Relaxed point defects in Bi12SnO20 (I23)

Each is one defect in a periodic cell, named by the atoms that it adds and removes. Nearby atoms may have rearranged, and its site needn't be the most stable one. Unless it was free, the lattice is the bulk crystal's, which may come from another functional.

Sn in place of one O atom (Bi24O39Sn3, charge +5, atomic moments summing to 0.7 μB), loosely relaxed in r2SCAN:
66
Lattice="0 0 -10.2601 0 10.2601 0 10.2601 0 0" pbc="T T T"
O 6.7 2.527 -10.193
Bi 8.323 6.95 -10.238
O 3.554 7.766 -10.179
O 4.132 3.146 -10.079
O 9.136 1.165 -9.068
O 1.068 9.104 -9.122
O 2.331 5.265 -9.026
O 7.749 5.213 -8.935
Bi 4.953 6.839 -8.604
O 8.298 8.429 -8.558
Bi 3.255 9.58 -8.473
Bi 6.98 10.157 -8.502
Bi 5.74 3.42 -8.414
O 5.343 8.801 -7.892
O 10.193 6.641 -7.746
O 4.887 1.632 -7.528
O 0.051 3.986 -7.451
O 3.041 7.628 -7.363
O 7.665 2.855 -7.123
Sn 2.968 2.227 -7.004
Bi 8.498 5.256 -6.981
Bi 1.724 5.575 -7.044
Bi 9.944 8.618 -7.004
Bi 9.765 2.027 -6.893
O 3.937 4.142 -6.653
O 7.71 0.012 -6.521
O 2.694 0.136 -6.544
O 6.172 6.231 -6.465
O 8.762 7.639 -5.392
O 1.909 2.606 -5.299
Sn 5.025 5.141 -5.286
Bi 6.967 1.71 -5.232
Bi 3.192 8.549 -5.194
O 1.225 7.862 -5.15
Bi 6.807 8.329 -5.083
O 8.925 2.427 -4.82
O 6.06 3.889 -4.18
O 3.842 6.315 -4.232
Bi 3.689 1.843 -4.105
O 7.55 10.052 -3.822
O 2.594 0.117 -3.595
Bi 1.701 4.909 -3.368
Bi 8.309 5.127 -3.446
Bi 10.23 8.346 -3.37
O 6.918 6.887 -3.331
Bi 10.255 1.655 -3.136
O 10.072 6.336 -2.781
O 3.026 3.152 -2.586
O 4.915 8.854 -2.614
O 0.117 3.659 -2.485
O 5.281 1.411 -2.375
O 1.817 8.229 -2.066
Bi 5.108 6.858 -2.043
O 8.523 1.643 -1.802
Bi 6.94 10.235 -1.832
Bi 5.401 3.396 -1.615
Bi 3.159 9.848 -1.61
O 7.648 4.729 -1.497
O 2.425 5.365 -1.419
O 1.146 1.032 -1.103
O 9.067 9.031 -1.146
Bi 8.696 3.218 -0.25
Bi 2.122 3.544 -0.223
Bi 1.572 6.989 -0.17
O 6.295 7.456 -0.206
Sn 10.153 10.231 -0.014

Sn in place of one O atom (Bi24O39Sn3, charge -1, atomic moments summing to 0.7 μB), loosely relaxed in r2SCAN:
66
Lattice="0 0 -10.2601 0 10.2601 0 10.2601 0 0" pbc="T T T"
Sn 0.035 0.071 -10.218
Bi 1.906 3.394 -10.089
Bi 8.389 6.988 -10.113
O 3.657 7.732 -10.131
O 9.182 1.223 -9.074
O 1.173 9.208 -9.065
O 7.701 5.216 -8.931
O 2.338 5.29 -8.919
Bi 5.587 3.366 -8.63
Bi 6.947 10.178 -8.56
Bi 4.887 6.994 -8.48
Bi 3.347 0.142 -8.369
O 1.999 1.992 -8.253
O 8.21 8.332 -8.33
O 10.174 6.671 -8.012
O 5.257 1.34 -7.944
O 5.248 8.941 -7.782
O 10.227 3.857 -7.543
O 7.255 3.158 -7.107
O 3.142 7.244 -7.084
Bi 9.958 8.548 -7.062
Bi 8.391 5.057 -6.959
Bi 0.148 1.872 -6.901
Bi 1.557 5.606 -6.869
Sn 3.356 3.389 -6.754
O 7.706 0.125 -6.584
O 2.755 10.216 -6.374
O 6.373 6.316 -6.163
Bi 7.013 1.795 -5.336
O 8.882 7.704 -5.302
Sn 5.081 5.066 -5.201
Bi 3.33 8.368 -5.199
O 1.435 2.36 -5.061
O 8.97 2.48 -5.01
O 1.35 7.742 -5.003
Bi 6.907 8.342 -5.033
Bi 3.488 1.504 -4.631
O 6.332 4.102 -3.905
O 4.105 6.345 -3.945
O 7.666 10.167 -3.84
O 2.293 10.221 -3.562
Bi 8.36 5.277 -3.378
Bi 10.246 1.724 -3.309
Bi 1.822 4.915 -3.279
Bi 0.158 8.414 -3.277
O 7.102 7.117 -3.162
O 3.207 3.143 -3.049
O 0.147 3.696 -2.553
O 10.175 6.434 -2.608
O 4.963 8.897 -2.554
O 5.292 1.385 -2.497
O 8.408 1.883 -1.963
Bi 7.009 0.144 -1.864
Bi 5.074 3.365 -1.882
Bi 5.243 6.922 -1.926
O 1.93 8.235 -1.927
Bi 3.208 9.957 -1.673
O 7.735 4.973 -1.406
O 2.486 5.252 -1.32
O 1.21 1.185 -1.075
O 9.171 9.157 -1.068
Bi 8.61 3.267 -0.292
Bi 1.678 6.956 -0.074
O 6.404 7.66 -0.09
O 6.677 2.462 -0.031
O 3.895 2.78 -0.017

Sn in place of one O atom (Bi24O39Sn3, charge -3, atomic moments summing to 0.7 μB), loosely relaxed in r2SCAN:
66
Lattice="0 0 -10.2601 0 10.2601 0 10.2601 0 0" pbc="T T T"
Sn 0.109 0.043 -10.208
O 6.677 2.326 -10.201
O 3.762 7.58 -10.159
Bi 1.869 3.287 -10.128
Bi 8.486 7.003 -10.038
O 9.243 1.196 -9.065
O 1.199 9.127 -9.072
O 2.319 5.196 -8.941
O 7.723 5.303 -8.866
Bi 5.465 3.443 -8.702
Bi 6.957 10.225 -8.598
Bi 3.392 0.136 -8.462
Bi 5.004 6.954 -8.456
O 1.915 1.888 -8.363
O 8.275 8.394 -8.334
O 5.261 1.333 -7.978
O 10.154 6.634 -7.991
O 5.277 8.929 -7.828
O 10.182 3.805 -7.591
O 7.147 3.234 -7.132
O 3.239 7.098 -7.016
Bi 10.024 8.509 -7.045
Bi 0.159 1.841 -6.913
Bi 8.382 5.049 -6.9
Bi 1.592 5.43 -6.918
O 7.684 0.19 -6.61
Sn 3.554 3.325 -6.57
O 2.74 10.118 -6.487
O 6.373 6.297 -6.163
Bi 6.878 1.834 -5.429
O 8.846 7.698 -5.354
Bi 3.217 8.297 -5.217
O 8.83 2.528 -5.085
Sn 5.1 5.102 -5.138
O 1.227 2.547 -4.964
O 1.287 7.514 -5.028
Bi 6.914 8.366 -4.956
Bi 3.064 1.337 -4.529
O 1.323 10.205 -4.173
O 4.178 6.441 -3.953
O 6.317 4.135 -3.851
O 7.701 10.172 -3.825
Bi 10.052 1.699 -3.394
Bi 1.749 4.852 -3.287
Bi 8.457 5.26 -3.276
Bi 0.163 8.438 -3.32
O 7.191 7.138 -3.131
O 3.145 3.098 -2.972
O 5.361 1.405 -2.583
O 0.091 3.694 -2.512
O 0.001 6.361 -2.521
O 5.076 8.9 -2.519
O 8.257 1.996 -1.968
O 1.98 8.359 -1.985
Bi 5.049 3.351 -1.918
Bi 5.322 6.931 -1.868
Bi 7.013 0.172 -1.837
Bi 3.325 10.111 -1.743
O 2.566 5.24 -1.373
O 7.721 4.993 -1.337
O 1.239 1.171 -1.094
O 9.186 9.221 -1.078
Bi 8.544 3.237 -0.239
Bi 1.771 6.923 -0.188
O 6.482 7.651 -0.052
O 3.862 2.664 -0.042

Sn in place of one Bi atom (Bi23O40Sn3, charge +1), loosely relaxed in r2SCAN:
66
Lattice="0 0 -10.2601 0 10.2601 0 10.2601 0 0" pbc="T T T"
O 6.491 2.6 -10.247
O 3.764 7.666 -10.159
Bi 1.809 3.366 -10.113
Bi 8.449 7.117 -10.139
Sn 0.09 0.144 -9.968
O 1.261 9.066 -9.124
O 7.775 5.245 -9.02
O 2.587 5.055 -8.866
Bi 3.314 0.084 -8.45
Bi 5.298 3.288 -8.45
O 9.384 0.92 -8.372
O 1.772 1.799 -8.401
Bi 4.94 6.891 -8.424
Bi 6.949 9.995 -8.447
O 8.245 8.189 -8.213
O 5.201 8.874 -7.778
O 5.059 1.34 -7.737
O 10.198 3.872 -7.726
O 0.13 6.546 -7.635
O 7.13 3.19 -7.154
Sn 0.216 2.043 -7.03
Bi 8.4 5.057 -7.039
O 3.201 7.085 -7.034
Bi 1.837 5.322 -6.932
Bi 10.056 8.482 -6.906
O 2.659 10.127 -6.48
O 7.471 10.189 -6.441
O 4.02 3.934 -6.307
O 6.271 6.236 -6.314
Bi 7.043 1.797 -5.402
O 9.129 2.126 -5.39
O 1.398 2.395 -5.426
Sn 5.147 5.081 -5.166
O 8.883 7.719 -5.177
Bi 3.324 8.396 -5.24
Bi 3.358 1.776 -5.029
O 1.329 7.758 -4.99
Bi 6.907 8.421 -4.915
O 6.32 4.003 -4.005
O 4.02 6.229 -4.013
O 2.545 0.122 -3.757
O 7.671 10.149 -3.766
Bi 8.413 5.365 -3.375
O 3.12 3.177 -3.264
Bi 1.865 5.012 -3.333
Bi 0.17 8.458 -3.282
Bi 10.155 1.78 -3.239
O 7.129 7.145 -3.065
O 0.069 3.801 -2.746
O 5.15 1.354 -2.567
O 4.98 8.893 -2.554
O 10.129 6.525 -2.545
O 8.268 2.034 -2.102
O 1.963 8.293 -1.971
Bi 4.908 3.325 -1.899
Bi 6.977 0.25 -1.821
Bi 5.283 6.953 -1.811
Bi 3.32 10.103 -1.829
O 7.706 5.05 -1.417
O 2.532 5.212 -1.36
O 0.945 1.288 -1.064
O 8.999 9.393 -0.732
Bi 8.395 3.418 -0.26
Bi 1.795 7.011 -0.156
O 3.739 2.607 -0.113
O 6.458 7.724 -0.077
